Relaxed surfaces of ScAl3 (Pm-3m)

Miller indices refer to the conventional cell with roughly a = 4.0 Å. A slab's termination, or an adsorbate's site, needn't be the most stable one. Unless it was free, the lattice is the bulk crystal's, which may come from another functional.

A (111) slab (21 Al and 7 Sc atoms), relaxed in LDA:
28
Lattice="5.7019 0 0 2.851 4.938 0 0 0 28.8669" pbc="T T F"
Al 2.851 0.023 7.306
Al 1.446 2.457 7.306
Al 4.256 2.457 7.306
Sc 0 0 7.498
Al 1.448 0.836 9.733
Al 4.253 0.836 9.733
Al 2.851 3.265 9.733
Sc 5.702 3.292 9.804
Sc 2.851 1.646 12.099
Al 5.702 1.642 12.1
Al 4.273 4.117 12.1
Al 7.131 4.117 12.1
Sc 0 0 14.433
Al 2.851 0 14.433
Al 1.425 2.469 14.433
Al 4.276 2.469 14.433
Al 1.422 0.821 16.767
Al 4.28 0.821 16.767
Al 2.851 3.296 16.767
Sc 5.702 3.292 16.767
Sc 2.851 1.646 19.063
Al 5.702 1.673 19.134
Al 4.299 4.102 19.134
Al 7.104 4.102 19.134
Sc 0 0 21.369
Al 4.297 2.481 21.56
Al 7.107 2.481 21.56
Al 5.702 4.915 21.56

A (100) slab (12 Al and 4 Sc atoms), relaxed in LDA with the first 8 atoms held:
16
Lattice="4.0319 0 0 0 4.0319 0 0 0 29.0116" pbc="T T F"
Al 2.016 0 11.482
Al 0 2.016 11.482
Sc 0 0 13.498
Al 2.016 2.016 13.498
Al 2.016 0 15.514
Al 0 2.016 15.514
Sc 0 0 17.53
Al 2.016 2.016 17.53
Al 2.016 0 7.407
Al 0 2.016 7.407
Al 2.016 2.016 9.423
Sc 0 0 9.476
Al 2.016 0 19.576
Al 0 2.016 19.576
Al 2.016 2.016 21.51
Sc 0 0 21.577

A (110) slab (30 Al and 10 Sc atoms), relaxed in LDA:
40
Lattice="5.7019 0 0 0 8.0638 0 0 0 29.1549" pbc="T T F"
Al 1.45 6.048 7.594
Al 4.251 6.048 7.594
Al 2.851 0.008 8.712
Al 2.851 4.024 8.712
Sc 0 0.007 8.919
Sc 0 4.025 8.919
Al 1.452 2.016 10.191
Al 4.25 2.016 10.191
Al 1.466 6.048 10.299
Al 4.236 6.048 10.299
Al 0 0.018 11.72
Sc 2.851 0.026 11.711
Al 0 4.014 11.72
Sc 2.851 4.006 11.711
Al 1.429 2.016 13.146
Al 4.273 2.016 13.146
Al 1.431 6.048 13.151
Al 4.271 6.048 13.151
Sc 0 0 14.577
Al 2.851 0 14.577
Sc 0 4.032 14.577
Al 2.851 4.032 14.577
Al 1.431 2.016 16.003
Al 4.271 2.016 16.003
Al 1.429 6.048 16.009
Al 4.273 6.048 16.009
Al 0 4.05 17.435
Sc 2.851 4.058 17.444
Al 0 8.045 17.435
Sc 2.851 8.038 17.444
Al 1.466 2.016 18.856
Al 4.236 2.016 18.856
Al 1.452 6.048 18.964
Al 4.25 6.048 18.964
Sc 0 4.038 20.236
Sc 0 8.057 20.236
Al 2.851 4.04 20.443
Al 2.851 8.056 20.443
Al 1.45 2.016 21.561
Al 4.251 2.016 21.561

A (221) slab (48 Al and 16 Sc atoms), relaxed in LDA:
64
Lattice="5.7019 0 0 0 17.1058 0 0 0 25.6517" pbc="T T F"
Al 1.393 1.321 7.551
Al 4.309 1.321 7.551
Al 0 16.099 7.965
Al 2.851 7.484 8.058
Sc 0 7.624 8.11
Sc 2.851 16.141 8.186
Al 1.404 5.222 8.702
Al 4.298 5.222 8.702
Al 1.431 13.728 8.659
Al 4.271 13.728 8.659
Al 0 2.902 9.259
Al 2.851 11.415 9.333
Sc 2.851 2.842 9.5
Sc 0 11.394 9.462
Al 1.446 9.04 10.037
Al 4.256 9.04 10.037
Al 1.399 0.462 10.146
Al 4.303 0.462 10.146
Al 0 6.652 10.782
Al 2.851 15.165 10.792
Sc 2.851 6.652 10.871
Sc 0 15.205 10.858
Al 1.41 4.288 11.449
Al 4.292 4.288 11.449
Al 1.443 12.831 11.443
Al 4.259 12.831 11.443
Sc 0 1.912 12.148
Al 2.851 1.91 12.142
Al 0 10.442 12.118
Sc 2.851 10.454 12.149
Al 1.418 8.09 12.797
Al 4.284 8.09 12.797
Al 1.418 16.619 12.854
Al 4.284 16.619 12.854
Sc 0 5.691 13.503
Al 2.851 5.692 13.509
Al 0 14.267 13.534
Sc 2.851 14.254 13.503
Al 1.41 3.315 14.203
Al 4.292 3.315 14.203
Al 1.443 11.877 14.208
Al 4.259 11.877 14.208
Sc 2.851 0.951 14.781
Sc 0 9.504 14.793
Al 0 0.951 14.87
Al 2.851 9.543 14.86
Al 1.399 7.141 15.506
Al 4.303 7.141 15.506
Al 1.446 15.669 15.614
Al 4.256 15.669 15.614
Sc 2.851 4.761 16.152
Sc 0 13.315 16.189
Al 2.851 13.293 16.319
Al 0 4.701 16.392
Al 1.404 2.381 16.95
Al 4.298 2.381 16.95
Al 1.431 10.98 16.993
Al 4.271 10.98 16.993
Sc 2.851 8.568 17.465
Sc 0 17.085 17.541
Al 2.851 0.118 17.594
Al 0 8.61 17.686
Al 1.393 6.281 18.101
Al 4.309 6.281 18.101
